Relaxed structures from a DFT study of Sc on Al's site at the inversion domain boundary of the type IDB* on (10-10) in AlN (P63mc)

They can include metastable forms and reference structures, such as a clean host or a free molecule. Learned potentials proposed many of the starting structures, and made any amorphous part.

A guest at one site (Al167N168Sc), relaxed in r2SCAN:
336
Lattice="9.3213 0 0 0 9.9579 0 0 0 37.7299" pbc="T T T"
N 3.122 3.048 0.845
N 9.306 3.048 0.845
Al 3.119 9.918 0.813
Al 9.308 9.918 0.813
N 6.214 3.037 0.856
Al 3.116 4.939 0.851
Al 6.214 4.939 0.859
Al 9.312 4.939 0.851
N 0.001 8.014 0.854
N 3.106 8.014 0.854
N 6.214 8.02 0.858
Al 6.214 9.919 0.856
N 1.553 0.599 1.593
Al 1.553 2.475 1.714
N 1.553 5.496 1.749
Al 1.553 7.396 1.745
N 4.656 0.544 1.759
N 7.772 0.544 1.759
Al 4.661 2.449 1.756
Al 7.766 2.449 1.756
N 4.662 5.532 1.758
N 7.765 5.532 1.758
Al 4.66 7.431 1.756
Al 7.767 7.431 1.756
N 4.672 3.048 3.547
N 7.755 3.048 3.547
Sc 1.553 0.022 3.553
N 1.553 2.987 3.554
Al 1.553 4.925 3.557
Al 4.669 4.94 3.553
Al 7.759 4.94 3.553
N 1.553 7.904 3.554
N 4.658 8.012 3.556
N 7.769 8.012 3.556
Al 4.686 9.917 3.567
Al 7.742 9.917 3.567
N 6.214 0.548 4.465
N 3.234 0.599 4.54
N 9.193 0.599 4.54
Al 6.214 2.443 4.451
Al 3.14 2.473 4.473
Al 9.288 2.473 4.473
N 3.113 5.495 4.462
N 6.214 5.531 4.459
N 9.314 5.495 4.462
Al 3.115 7.392 4.456
Al 6.214 7.425 4.453
Al 9.313 7.392 4.456
N 3.11 8.021 6.248
N 6.214 8.027 6.248
N 9.318 8.021 6.248
N 6.214 3.042 6.251
N 3.109 3.053 6.27
N 9.318 3.053 6.27
Al 3.109 4.936 6.273
Al 6.214 4.935 6.261
Al 9.318 4.936 6.273
Al 3.133 9.915 6.296
Al 6.214 9.918 6.27
Al 9.294 9.915 6.296
N 1.553 0.534 7.131
Al 1.553 2.459 7.126
Al 4.664 2.456 7.133
Al 7.763 2.456 7.133
N 1.553 5.526 7.127
N 4.664 5.522 7.13
N 7.763 5.522 7.13
Al 1.553 7.444 7.12
Al 4.664 7.44 7.123
Al 7.764 7.44 7.123
N 4.675 0.536 7.163
N 7.752 0.536 7.163
Al 1.553 0.64 9.015
Al 4.666 0.645 9.031
Al 7.762 0.645 9.031
N 1.553 2.56 9.006
N 4.662 2.565 9.013
N 7.765 2.566 9.013
Al 1.553 5.624 9.008
Al 4.661 5.621 9.01
Al 7.766 5.621 9.01
N 1.553 7.545 9.001
N 4.661 7.542 9.004
N 7.767 7.542 9.004
N 0 0.057 9.885
N 3.106 0.057 9.885
N 6.214 0.055 9.898
Al 0.001 3.147 9.87
Al 3.106 3.147 9.87
Al 6.214 3.149 9.876
N 0.001 5.037 9.877
N 3.106 5.037 9.877
N 6.214 5.038 9.881
Al 3.107 8.125 9.868
Al 6.214 8.124 9.872
Al 9.32 8.125 9.868
Al 0.001 0.657 11.679
Al 3.106 0.657 11.679
Al 6.214 0.657 11.686
N 0 2.554 11.671
N 3.106 2.554 11.671
N 6.214 2.554 11.675
Al 0 5.636 11.674
Al 3.106 5.636 11.674
Al 6.214 5.636 11.676
N 0 7.532 11.668
N 3.107 7.532 11.668
N 6.214 7.532 11.671
N 1.553 0.063 12.568
N 4.658 0.064 12.57
N 7.769 0.064 12.57
Al 1.553 3.142 12.565
Al 4.659 3.143 12.566
Al 7.768 3.143 12.566
N 1.553 5.043 12.564
N 4.659 5.043 12.565
N 7.768 5.043 12.565
Al 1.553 8.121 12.563
Al 4.66 8.121 12.564
Al 7.768 8.121 12.564
Al 1.553 0.654 14.361
Al 4.659 0.654 14.362
Al 7.768 0.654 14.362
N 1.553 2.553 14.359
N 4.66 2.554 14.36
N 7.768 2.554 14.36
Al 1.553 5.633 14.358
Al 4.66 5.633 14.359
Al 7.768 5.633 14.359
N 1.553 7.532 14.358
N 4.66 7.532 14.359
N 7.768 7.532 14.359
N 0 0.063 15.255
N 3.106 0.063 15.255
N 6.214 0.064 15.255
Al 0 3.143 15.254
Al 3.106 3.143 15.254
Al 6.214 3.143 15.254
N 0 5.043 15.253
N 3.106 5.043 15.253
N 6.214 5.043 15.253
Al 0 8.122 15.254
Al 3.106 8.122 15.254
Al 6.214 8.122 15.253
Al 0 0.653 17.047
Al 3.107 0.653 17.048
Al 6.214 0.653 17.047
N 0 2.553 17.047
N 3.107 2.553 17.047
N 6.214 2.553 17.047
Al 0 5.632 17.046
Al 3.107 5.632 17.046
Al 6.214 5.632 17.046
N 0 7.532 17.046
N 3.107 7.532 17.046
N 6.214 7.532 17.046
N 1.553 0.063 17.942
N 4.66 0.063 17.942
N 7.767 0.063 17.942
Al 1.553 3.143 17.942
Al 4.66 3.143 17.942
Al 7.767 3.143 17.942
N 1.553 5.042 17.941
N 4.66 5.042 17.941
N 7.767 5.042 17.941
Al 1.553 8.122 17.942
Al 4.66 8.122 17.941
Al 7.767 8.122 17.941
Al 1.553 0.653 19.735
Al 4.66 0.653 19.734
Al 7.767 0.653 19.734
N 1.553 2.553 19.734
N 4.66 2.553 19.734
N 7.767 2.553 19.734
Al 1.553 5.632 19.734
Al 4.66 5.632 19.734
Al 7.767 5.632 19.734
N 1.553 7.531 19.734
N 4.66 7.531 19.734
N 7.767 7.531 19.734
N 0 0.063 20.629
N 3.107 0.063 20.629
N 6.214 0.063 20.629
Al 0 3.143 20.628
Al 3.107 3.143 20.628
Al 6.214 3.143 20.628
N 0 5.042 20.629
N 3.107 5.042 20.629
N 6.214 5.042 20.629
Al 0 8.122 20.628
Al 3.107 8.122 20.628
Al 6.214 8.122 20.628
Al 0 0.651 22.423
Al 3.107 0.651 22.423
Al 6.214 0.651 22.423
N 0 2.552 22.422
N 3.107 2.552 22.422
N 6.214 2.552 22.422
Al 0 5.63 22.423
Al 3.107 5.63 22.423
Al 6.214 5.63 22.423
N 0 7.531 22.422
N 3.107 7.531 22.422
N 6.214 7.531 22.422
N 1.553 0.063 23.316
N 4.66 0.063 23.316
N 7.767 0.063 23.316
Al 1.553 3.145 23.311
Al 4.66 3.145 23.311
Al 7.767 3.145 23.311
N 1.553 5.042 23.316
N 4.66 5.042 23.317
N 7.767 5.042 23.317
Al 1.553 8.124 23.311
Al 4.66 8.124 23.311
Al 7.767 8.124 23.311
Al 1.553 0.655 25.116
Al 4.66 0.655 25.116
Al 7.768 0.655 25.116
N 1.553 2.545 25.106
N 4.66 2.545 25.106
N 7.768 2.545 25.106
Al 1.553 5.634 25.116
Al 4.66 5.634 25.116
Al 7.768 5.634 25.116
N 1.553 7.523 25.106
N 4.66 7.523 25.106
N 7.768 7.523 25.106
N 0 0.071 25.978
N 3.107 0.071 25.978
N 6.214 0.071 25.978
Al 0 3.13 25.973
Al 3.107 3.13 25.973
Al 6.214 3.13 25.973
N 0 5.051 25.979
N 3.107 5.051 25.979
N 6.214 5.051 25.979
Al 0 8.109 25.973
Al 3.107 8.109 25.973
Al 6.214 8.109 25.973
N 0 3.032 27.852
N 3.107 3.032 27.852
N 6.214 3.032 27.852
Al 0 4.952 27.858
Al 3.107 4.952 27.858
Al 6.214 4.952 27.858
N 0 8.01 27.852
N 3.107 8.011 27.852
N 6.214 8.011 27.852
Al 0 9.931 27.857
Al 3.107 9.931 27.857
Al 6.214 9.931 27.857
N 1.553 0.559 28.724
N 4.66 0.559 28.723
N 7.768 0.559 28.723
Al 1.553 2.448 28.715
Al 4.66 2.448 28.714
Al 7.768 2.448 28.714
N 1.553 5.537 28.725
N 4.66 5.537 28.725
N 7.768 5.537 28.725
Al 1.553 7.427 28.715
Al 4.66 7.427 28.714
Al 7.768 7.427 28.714
N 1.553 3.041 30.515
N 4.66 3.041 30.514
N 7.768 3.041 30.514
Al 1.553 4.937 30.521
Al 4.66 4.937 30.52
Al 7.768 4.937 30.52
N 1.553 8.019 30.515
N 4.66 8.019 30.514
N 7.768 8.019 30.514
Al 1.553 9.916 30.519
Al 4.66 9.916 30.517
Al 7.768 9.916 30.517
N -0.001 0.551 31.407
N 3.107 0.551 31.407
N 6.214 0.551 31.403
Al 0 2.452 31.408
Al 3.107 2.452 31.408
Al 6.214 2.452 31.406
N 0 5.53 31.411
N 3.107 5.53 31.411
N 6.214 5.53 31.409
Al 0 7.431 31.409
Al 3.107 7.431 31.409
Al 6.214 7.43 31.407
N 0 3.04 33.203
N 3.107 3.04 33.203
N 6.214 3.041 33.2
Al 0 4.939 33.205
Al 3.107 4.939 33.205
Al 6.214 4.94 33.203
N -0.001 8.019 33.204
N 3.107 8.019 33.204
N 6.214 8.018 33.201
Al 3.108 9.919 33.2
Al 6.214 9.918 33.194
Al 9.32 9.919 33.2
N 1.553 0.551 34.092
N 4.665 0.551 34.089
N 7.763 0.551 34.089
Al 1.553 2.451 34.098
Al 4.662 2.451 34.096
Al 7.766 2.451 34.096
N 1.553 5.529 34.101
N 4.661 5.529 34.099
N 7.767 5.529 34.099
Al 1.553 7.429 34.099
Al 4.661 7.428 34.097
Al 7.766 7.428 34.097
N 1.553 3.039 35.894
N 4.664 3.042 35.889
N 7.764 3.042 35.889
Al 1.553 4.939 35.894
Al 4.662 4.94 35.893
Al 7.766 4.94 35.893
N 1.553 8.02 35.893
N 4.663 8.017 35.891
N 7.764 8.017 35.891
Al 1.553 9.921 35.883
Al 4.669 9.916 35.878
Al 7.758 9.916 35.878
N 3.121 0.55 36.758
N 6.214 0.55 36.79
N 9.306 0.55 36.758
Al 3.112 2.449 36.783
Al 9.316 2.449 36.783
Al 6.214 2.451 36.79
N 3.108 5.531 36.788
N 6.214 5.529 36.794
N 9.32 5.531 36.788
Al 3.108 7.429 36.786
Al 6.214 7.428 36.793
Al 9.32 7.429 36.786

A guest at one site (Al167N168Sc), relaxed in r2SCAN:
336
Lattice="9.3213 0 0 0 9.9579 0 0 0 37.7299" pbc="T T T"
Sc -0.001 0.023 0.86
N -0.001 2.987 0.862
N 3.118 3.05 0.857
N 6.201 3.05 0.857
Al -0.001 4.925 0.865
Al 3.115 4.941 0.862
Al 6.205 4.941 0.862
N -0.001 7.906 0.863
N 3.105 8.014 0.866
N 6.215 8.014 0.866
Al 3.132 9.917 0.875
Al 6.187 9.917 0.875
N 4.66 0.549 1.774
N 1.681 0.6 1.849
N 7.639 0.6 1.849
Al 4.66 2.447 1.765
Al 1.586 2.476 1.786
Al 7.734 2.476 1.786
N 1.559 5.497 1.771
N 4.66 5.533 1.769
N 7.761 5.497 1.771
Al 1.561 7.397 1.771
Al 4.66 7.429 1.768
Al 7.759 7.397 1.771
N 1.555 3.048 3.582
N 4.66 3.037 3.562
N 7.765 3.048 3.582
Al 1.555 4.941 3.576
Al 4.66 4.94 3.565
Al 7.765 4.941 3.576
N 1.556 8.015 3.562
N 4.66 8.021 3.563
N 7.764 8.015 3.562
Al 1.58 9.92 3.599
Al 4.66 9.925 3.575
Al 7.74 9.92 3.6
N -0.001 0.546 4.465
N 3.121 0.55 4.496
N 6.199 0.55 4.496
Al -0.001 2.446 4.461
Al 3.11 2.446 4.467
Al 6.21 2.446 4.467
N -0.001 5.533 4.464
N 3.11 5.53 4.466
N 6.21 5.53 4.466
Al -0.001 7.429 4.456
Al 3.11 7.426 4.46
Al 6.21 7.426 4.46
N -0.001 3.046 6.257
N 3.109 3.049 6.261
N 6.211 3.049 6.261
Al -0.001 4.937 6.265
Al 3.108 4.938 6.267
Al 6.212 4.938 6.267
N -0.001 8.027 6.254
N 3.107 8.024 6.258
N 6.213 8.024 6.258
Al -0.001 9.916 6.27
Al 3.112 9.914 6.284
Al 6.208 9.914 6.284
N 1.552 0.541 7.135
N 4.66 0.54 7.149
N 7.768 0.541 7.135
Al 1.553 2.462 7.126
Al 4.66 2.461 7.132
Al 7.767 2.462 7.126
N 1.552 5.52 7.129
N 4.66 5.52 7.132
N 7.767 5.52 7.129
Al 1.552 7.44 7.123
Al 4.66 7.438 7.127
Al 7.768 7.44 7.123
Al 1.552 0.642 9.014
Al 4.66 0.643 9.022
Al 7.768 0.642 9.014
N 1.553 2.562 9.006
N 4.66 2.563 9.011
N 7.767 2.562 9.006
Al 1.553 5.62 9.009
Al 4.66 5.619 9.011
Al 7.767 5.62 9.009
N 1.553 7.54 9.003
N 4.66 7.54 9.006
N 7.767 7.54 9.003
N -0.001 0.055 9.88
N 3.105 0.055 9.882
N 6.215 0.055 9.882
Al -0.001 3.145 9.868
Al 3.106 3.146 9.87
Al 6.214 3.146 9.87
N -0.001 5.035 9.877
N 3.106 5.035 9.878
N 6.214 5.035 9.878
Al -0.001 8.123 9.867
Al 3.106 8.123 9.868
Al 6.214 8.123 9.868
Al -0.001 0.655 11.675
Al 3.106 0.655 11.676
Al 6.214 0.655 11.676
N -0.001 2.552 11.668
N 3.106 2.552 11.669
N 6.214 2.552 11.669
Al -0.001 5.634 11.672
Al 3.106 5.635 11.673
Al 6.214 5.635 11.673
N -0.001 7.531 11.667
N 3.106 7.531 11.668
N 6.214 7.531 11.668
N 1.552 0.062 12.565
N 4.66 0.063 12.564
N 7.768 0.062 12.565
Al 1.553 3.141 12.562
Al 4.66 3.141 12.562
Al 7.768 3.141 12.562
N 1.553 5.042 12.563
N 4.66 5.042 12.563
N 7.767 5.042 12.563
Al 1.553 8.12 12.562
Al 4.66 8.12 12.561
Al 7.767 8.12 12.562
Al 1.553 0.653 14.357
Al 4.66 0.653 14.357
Al 7.767 0.653 14.357
N 1.553 2.552 14.356
N 4.66 2.552 14.356
N 7.767 2.552 14.356
Al 1.553 5.632 14.356
Al 4.66 5.632 14.356
Al 7.767 5.632 14.356
N 1.553 7.531 14.356
N 4.66 7.531 14.356
N 7.767 7.531 14.356
N -0.001 0.062 15.252
N 3.106 0.062 15.251
N 6.214 0.062 15.251
Al -0.001 3.142 15.251
Al 3.106 3.142 15.251
Al 6.214 3.142 15.251
N -0.001 5.042 15.251
N 3.106 5.042 15.251
N 6.214 5.042 15.251
Al -0.001 8.121 15.251
Al 3.106 8.121 15.251
Al 6.214 8.121 15.251
Al -0.001 0.652 17.044
Al 3.107 0.652 17.044
Al 6.214 0.652 17.044
N -0.001 2.552 17.044
N 3.106 2.552 17.044
N 6.214 2.552 17.044
Al -0.001 5.631 17.043
Al 3.107 5.631 17.043
Al 6.214 5.631 17.043
N -0.001 7.531 17.044
N 3.107 7.531 17.043
N 6.214 7.531 17.043
N 1.553 0.062 17.939
N 4.66 0.062 17.938
N 7.767 0.062 17.939
Al 1.553 3.142 17.939
Al 4.66 3.142 17.939
Al 7.767 3.142 17.939
N 1.553 5.041 17.938
N 4.66 5.041 17.938
N 7.767 5.041 17.938
Al 1.553 8.121 17.938
Al 4.66 8.121 17.938
Al 7.767 8.121 17.938
Al 1.553 0.652 19.731
Al 4.66 0.652 19.731
Al 7.767 0.652 19.731
N 1.553 2.552 19.731
N 4.66 2.552 19.731
N 7.767 2.552 19.731
Al 1.553 5.631 19.731
Al 4.66 5.631 19.731
Al 7.767 5.631 19.731
N 1.553 7.531 19.731
N 4.66 7.531 19.731
N 7.767 7.531 19.731
N -0.001 0.062 20.626
N 3.106 0.062 20.626
N 6.214 0.062 20.626
Al -0.001 3.142 20.625
Al 3.107 3.142 20.626
Al 6.214 3.142 20.626
N -0.001 5.041 20.626
N 3.107 5.041 20.626
N 6.214 5.041 20.626
Al -0.001 8.121 20.625
Al 3.106 8.121 20.625
Al 6.214 8.121 20.625
Al -0.001 0.651 22.42
Al 3.106 0.651 22.42
Al 6.214 0.651 22.42
N -0.001 2.552 22.419
N 3.106 2.552 22.419
N 6.214 2.552 22.419
Al -0.001 5.63 22.42
Al 3.106 5.63 22.42
Al 6.214 5.63 22.42
N -0.001 7.531 22.419
N 3.106 7.531 22.419
N 6.214 7.531 22.419
N 1.553 0.062 23.313
N 4.66 0.062 23.313
N 7.767 0.062 23.313
Al 1.553 3.144 23.308
Al 4.66 3.144 23.308
Al 7.767 3.144 23.308
N 1.553 5.041 23.314
N 4.66 5.041 23.314
N 7.767 5.041 23.314
Al 1.553 8.123 23.308
Al 4.66 8.123 23.308
Al 7.767 8.123 23.308
Al 1.553 0.655 25.112
Al 4.66 0.655 25.112
Al 7.767 0.655 25.112
N 1.553 2.545 25.103
N 4.66 2.545 25.104
N 7.767 2.545 25.103
Al 1.553 5.634 25.113
Al 4.66 5.634 25.113
Al 7.767 5.634 25.113
N 1.553 7.523 25.103
N 4.66 7.523 25.103
N 7.767 7.523 25.103
N -0.001 0.071 25.975
N 3.106 0.071 25.974
N 6.214 0.071 25.974
Al -0.001 3.13 25.971
Al 3.106 3.131 25.97
Al 6.214 3.131 25.97
N -0.001 5.051 25.976
N 3.106 5.051 25.976
N 6.214 5.051 25.976
Al -0.001 8.109 25.97
Al 3.106 8.109 25.969
Al 6.214 8.109 25.969
N 3.106 3.032 27.849
N 6.214 3.032 27.849
N -0.001 8.011 27.85
N 3.106 8.011 27.849
N 6.214 8.011 27.849
N -0.001 3.032 27.85
Al -0.001 4.952 27.856
Al 3.106 4.952 27.855
Al 6.214 4.952 27.855
Al -0.001 9.931 27.854
Al 3.106 9.931 27.852
Al 6.214 9.931 27.852
N 1.553 0.559 28.72
N 4.66 0.559 28.715
N 7.767 0.559 28.72
Al 1.553 2.449 28.712
Al 4.66 2.449 28.71
Al 7.767 2.449 28.712
N 1.553 5.538 28.723
N 4.66 5.538 28.722
N 7.767 5.538 28.723
Al 1.553 7.427 28.713
Al 4.66 7.427 28.711
Al 7.767 7.427 28.713
N 1.553 3.041 30.513
N 4.66 3.042 30.509
N 7.767 3.041 30.512
Al 1.553 4.938 30.519
Al 4.66 4.938 30.517
Al 7.767 4.938 30.519
N 1.553 8.019 30.513
N 4.66 8.019 30.51
N 7.767 8.019 30.513
Al 1.554 9.917 30.514
Al 4.66 9.916 30.508
Al 7.766 9.917 30.514
N -0.001 0.552 31.401
N 3.111 0.552 31.398
N 6.209 0.552 31.398
Al -0.001 2.453 31.406
Al 3.108 2.453 31.404
Al 6.212 2.453 31.404
N -0.001 5.53 31.41
N 3.107 5.53 31.408
N 6.213 5.53 31.408
Al -0.001 7.431 31.407
Al 3.108 7.43 31.406
Al 6.212 7.43 31.406
N -0.001 3.039 33.203
N 3.11 3.043 33.198
N 6.21 3.043 33.198
Al -0.001 4.94 33.205
Al 3.108 4.941 33.203
Al 6.212 4.941 33.203
N -0.001 8.021 33.202
N 3.11 8.018 33.201
N 6.21 8.018 33.201
Al -0.001 9.922 33.193
Al 3.115 9.917 33.188
Al 6.205 9.917 33.188
N 1.568 0.551 34.067
N 4.66 0.551 34.099
N 7.752 0.551 34.067
Al 1.558 2.45 34.092
Al 4.66 2.452 34.099
Al 7.762 2.45 34.092
N 1.554 5.532 34.098
N 4.66 5.53 34.104
N 7.766 5.532 34.098
Al 1.554 7.43 34.095
Al 4.66 7.429 34.102
Al 7.766 7.43 34.095
N 1.568 3.049 35.884
N 4.66 3.038 35.895
N 7.752 3.049 35.884
Al 1.562 4.94 35.89
Al 4.66 4.94 35.898
Al 7.758 4.94 35.89
N 1.552 8.015 35.893
N 4.66 8.022 35.898
N 7.768 8.015 35.893
Al 1.566 9.919 35.852
Al 4.66 9.92 35.895
Al 7.754 9.919 35.852
N -0.001 0.601 36.631
N 3.102 0.546 36.798
N 6.218 0.546 36.798
Al -0.001 2.477 36.753
Al 3.107 2.451 36.796
Al 6.212 2.451 36.796
N -0.001 5.498 36.789
N 3.108 5.534 36.798
N 6.212 5.534 36.798
Al -0.001 7.398 36.785
Al 3.106 7.432 36.797
Al 6.213 7.432 36.797

A guest at one site (Al167N168Sc), relaxed in r2SCAN:
336
Lattice="9.3213 0 0 0 9.9579 0 0 0 37.7299" pbc="T T T"
N 0 3.041 0.862
N 3.107 3.041 0.862
N 6.214 3.041 0.862
Al 0 4.94 0.862
Al 3.107 4.94 0.862
Al 6.214 4.94 0.862
N 0 8.019 0.862
N 3.107 8.019 0.862
N 6.214 8.019 0.862
Al 0 9.919 0.862
Al 3.107 9.919 0.862
Al 6.214 9.919 0.862
N 1.553 0.551 1.756
N 4.661 0.551 1.756
N 7.768 0.551 1.756
Al 1.553 2.45 1.756
Al 4.661 2.45 1.756
Al 7.768 2.45 1.756
N 1.553 5.53 1.757
N 4.661 5.53 1.757
N 7.768 5.53 1.757
Al 1.553 7.429 1.756
Al 4.661 7.429 1.756
Al 7.768 7.429 1.756
N 1.553 3.041 3.549
N 4.661 3.041 3.549
N 7.768 3.041 3.549
N 1.553 8.019 3.55
N 4.661 8.02 3.55
N 7.768 8.019 3.55
Al 1.553 4.941 3.551
Al 4.661 4.941 3.551
Al 7.768 4.941 3.551
Al 1.553 9.92 3.55
Al 4.661 9.92 3.55
Al 7.768 9.92 3.55
N 0 0.551 4.444
N 3.107 0.551 4.443
N 6.215 0.551 4.443
Al 0 2.448 4.439
Al 3.107 2.448 4.439
Al 6.215 2.448 4.439
N 0 5.53 4.445
N 3.107 5.53 4.444
N 6.214 5.53 4.444
Al 0 7.427 4.44
Al 3.107 7.427 4.439
Al 6.214 7.427 4.439
N 0 3.048 6.234
N 3.106 3.048 6.233
N 6.215 3.048 6.233
Al 0 4.937 6.245
Al 3.107 4.938 6.244
Al 6.215 4.938 6.244
N 0 8.026 6.235
N 3.107 8.026 6.234
N 6.215 8.026 6.234
Al 0 9.916 6.243
Al 3.107 9.916 6.242
Al 6.215 9.916 6.242
N 1.554 0.542 7.105
N 4.661 0.544 7.1
N 7.768 0.542 7.105
Al 1.554 2.462 7.101
Al 4.661 2.464 7.099
Al 7.768 2.462 7.101
N 1.554 5.52 7.108
N 4.661 5.519 7.106
N 7.768 5.52 7.108
Al 1.554 7.44 7.102
Al 4.661 7.44 7.1
Al 7.768 7.44 7.102
Al 1.554 0.639 8.983
Al 4.661 0.64 8.976
Al 7.767 0.639 8.983
N 1.554 2.56 8.981
N 4.661 2.561 8.978
N 7.767 2.56 8.981
Al 1.554 5.619 8.988
Al 4.661 5.618 8.986
Al 7.768 5.619 8.988
N 1.554 7.538 8.982
N 4.661 7.537 8.979
N 7.768 7.538 8.982
N 0 0.053 9.847
N 3.111 0.053 9.844
N 6.21 0.053 9.844
Al 0 3.143 9.845
Al 3.108 3.144 9.843
Al 6.213 3.144 9.843
Al 0 8.122 9.844
Al 3.109 8.121 9.842
Al 6.212 8.121 9.842
N 0 5.033 9.856
N 3.108 5.033 9.855
N 6.213 5.033 9.855
Al 0 0.651 11.641
Al 3.116 0.656 11.636
Al 6.205 0.656 11.636
N 0 2.549 11.645
N 3.11 2.553 11.644
N 6.211 2.553 11.644
N 0 7.531 11.647
N 3.111 7.528 11.642
N 6.211 7.528 11.642
Al 0 5.633 11.652
Al 3.109 5.632 11.65
Al 6.212 5.632 11.65
N 1.568 0.061 12.51
N 4.661 0.062 12.542
N 7.753 0.061 12.51
Al 1.555 3.139 12.537
Al 4.661 3.14 12.544
Al 7.767 3.139 12.537
N 1.555 5.038 12.541
N 4.661 5.041 12.547
N 7.766 5.038 12.541
Al 1.559 8.119 12.534
Al 4.661 8.117 12.541
Al 7.762 8.119 12.534
Al 1.567 0.651 14.295
Al 4.661 0.65 14.339
Al 7.755 0.651 14.295
N 4.661 2.549 14.341
N 1.553 2.555 14.337
N 7.769 2.555 14.337
Al 1.563 5.63 14.334
Al 4.661 5.631 14.342
Al 7.758 5.63 14.334
N 1.569 7.521 14.328
N 4.661 7.533 14.339
N 7.753 7.521 14.328
N 0 0.012 15.074
N 3.103 0.067 15.242
N 6.219 0.067 15.242
Al 3.107 3.138 15.24
Al 6.214 3.138 15.24
Al 0 3.172 15.228
N 3.109 5.037 15.241
N 6.212 5.036 15.241
N 0 5.072 15.232
Al 0 8.093 15.196
Al 3.108 8.119 15.239
Al 6.213 8.119 15.239
Sc 0 0.589 17.032
Al 3.133 0.653 17.047
Al 6.188 0.653 17.047
N 3.106 2.557 17.039
N 6.216 2.557 17.039
N 0 2.664 17.036
Al 0 5.645 17.038
Al 3.116 5.63 17.035
Al 6.206 5.63 17.035
N 3.119 7.521 17.03
N 6.202 7.521 17.03
N 0 7.583 17.035
N 4.661 0.063 17.946
Al 4.661 3.141 17.942
Al 1.562 3.173 17.945
Al 7.76 3.173 17.945
N 4.661 5.037 17.942
N 1.56 5.073 17.944
N 7.762 5.073 17.944
Al 4.661 8.123 17.938
N 1.682 0.013 18.022
N 7.64 0.013 18.022
Al 1.587 8.094 17.96
Al 7.735 8.094 17.96
Al 4.661 0.647 19.746
N 4.661 2.549 19.737
N 1.557 2.556 19.736
N 7.764 2.556 19.736
Al 1.556 5.63 19.748
Al 4.661 5.631 19.737
Al 7.766 5.63 19.748
N 4.661 7.533 19.735
Al 1.58 0.651 19.771
Al 7.741 0.651 19.771
N 1.556 7.522 19.754
N 7.766 7.522 19.754
N 0 0.067 20.638
Al 0 3.139 20.635
Al 3.111 3.141 20.638
Al 6.211 3.141 20.638
N 0 5.037 20.637
N 3.111 5.04 20.639
N 6.211 5.04 20.639
Al 0 8.121 20.638
Al 3.111 8.122 20.644
Al 6.211 8.122 20.644
N 3.122 0.062 20.669
N 6.199 0.062 20.669
Al 0 0.65 22.438
N 0 2.551 22.43
N 3.108 2.553 22.435
N 6.213 2.553 22.435
Al 0 5.629 22.432
Al 3.108 5.628 22.435
Al 6.213 5.628 22.435
N 0 7.531 22.433
N 3.109 7.528 22.437
N 6.212 7.528 22.437
Al 3.113 0.652 22.452
Al 6.208 0.652 22.452
N 1.553 0.062 23.333
N 4.661 0.061 23.347
N 7.768 0.062 23.333
Al 1.553 3.145 23.323
Al 4.661 3.146 23.327
Al 7.768 3.145 23.323
N 1.553 5.041 23.328
N 4.661 5.041 23.331
N 7.768 5.041 23.327
Al 1.554 8.123 23.325
Al 4.661 8.122 23.33
Al 7.767 8.123 23.325
Al 1.553 0.655 25.133
Al 4.661 0.656 25.14
Al 7.769 0.655 25.133
N 1.553 2.545 25.119
N 4.661 2.545 25.122
N 7.768 2.545 25.119
Al 1.553 5.634 25.128
Al 4.661 5.633 25.131
Al 7.768 5.634 25.128
N 1.554 7.523 25.12
N 4.661 7.522 25.124
N 7.768 7.523 25.12
N 0 0.071 25.995
N 3.105 0.072 25.997
N 6.216 0.072 25.997
Al 0 3.13 25.986
Al 3.106 3.131 25.987
Al 6.215 3.131 25.987
N 0 5.05 25.991
N 3.106 5.05 25.992
N 6.215 5.05 25.992
Al 0 8.109 25.988
Al 3.107 8.109 25.989
Al 6.215 8.109 25.989
N 0 3.031 27.866
N 3.107 3.031 27.867
N 6.214 3.031 27.867
Al 0 4.952 27.871
Al 3.107 4.952 27.872
Al 6.214 4.952 27.872
N 0 8.01 27.867
N 3.107 8.01 27.868
N 6.214 8.01 27.868
Al 0 9.93 27.874
Al 3.106 9.93 27.875
Al 6.215 9.93 27.875
N 1.553 0.558 28.741
N 4.661 0.558 28.74
N 7.768 0.558 28.741
Al 1.553 2.448 28.729
Al 4.661 2.448 28.729
Al 7.768 2.448 28.729
N 1.553 5.537 28.739
N 4.661 5.537 28.739
N 7.768 5.537 28.739
Al 1.553 7.426 28.73
Al 4.661 7.426 28.73
Al 7.768 7.426 28.73
N 1.553 3.04 30.529
N 4.661 3.04 30.529
N 7.768 3.04 30.529
Al 1.553 4.937 30.534
Al 4.661 4.937 30.534
Al 7.768 4.937 30.534
N 1.553 8.019 30.529
N 4.661 8.019 30.529
N 7.768 8.019 30.529
Al 1.553 9.916 30.535
Al 4.661 9.916 30.535
Al 7.768 9.916 30.535
N 0 0.551 31.425
N 3.107 0.551 31.424
N 6.214 0.551 31.424
Al 0 2.452 31.423
Al 3.107 2.452 31.422
Al 6.214 2.452 31.422
N 0 5.53 31.424
N 3.107 5.53 31.424
N 6.214 5.53 31.424
Al 0 7.431 31.423
Al 3.107 7.431 31.423
Al 6.214 7.431 31.423
N 0 3.04 33.217
N 3.107 3.04 33.217
N 6.214 3.04 33.217
Al 0 4.94 33.217
Al 3.107 4.94 33.217
Al 6.214 4.94 33.217
N 0 8.019 33.217
N 3.107 8.019 33.217
N 6.214 8.019 33.217
Al 0 9.919 33.218
Al 3.107 9.919 33.217
Al 6.214 9.919 33.217
N 1.554 0.551 34.112
N 4.661 0.551 34.112
N 7.768 0.551 34.112
Al 1.554 2.451 34.111
Al 4.661 2.451 34.111
Al 7.768 2.451 34.111
N 1.554 5.53 34.111
N 4.661 5.53 34.111
N 7.768 5.53 34.111
Al 1.554 7.429 34.112
Al 4.661 7.43 34.112
Al 7.768 7.429 34.112
N 1.554 3.04 35.904
N 4.661 3.04 35.904
N 7.768 3.04 35.904
Al 1.554 4.94 35.904
Al 4.661 4.94 35.904
Al 7.768 4.94 35.904
N 1.554 8.019 35.904
N 4.661 8.019 35.904
N 7.768 8.019 35.904
Al 1.554 9.919 35.904
Al 4.661 9.919 35.904
Al 7.768 9.919 35.904
N 0 0.551 36.799
N 3.107 0.551 36.799
N 6.214 0.551 36.799
Al 0 2.45 36.799
Al 3.107 2.45 36.799
Al 6.214 2.45 36.799
N 0 5.53 36.799
N 3.107 5.53 36.799
N 6.214 5.53 36.799
Al 0 7.429 36.799
Al 3.107 7.429 36.799
Al 6.214 7.429 36.799
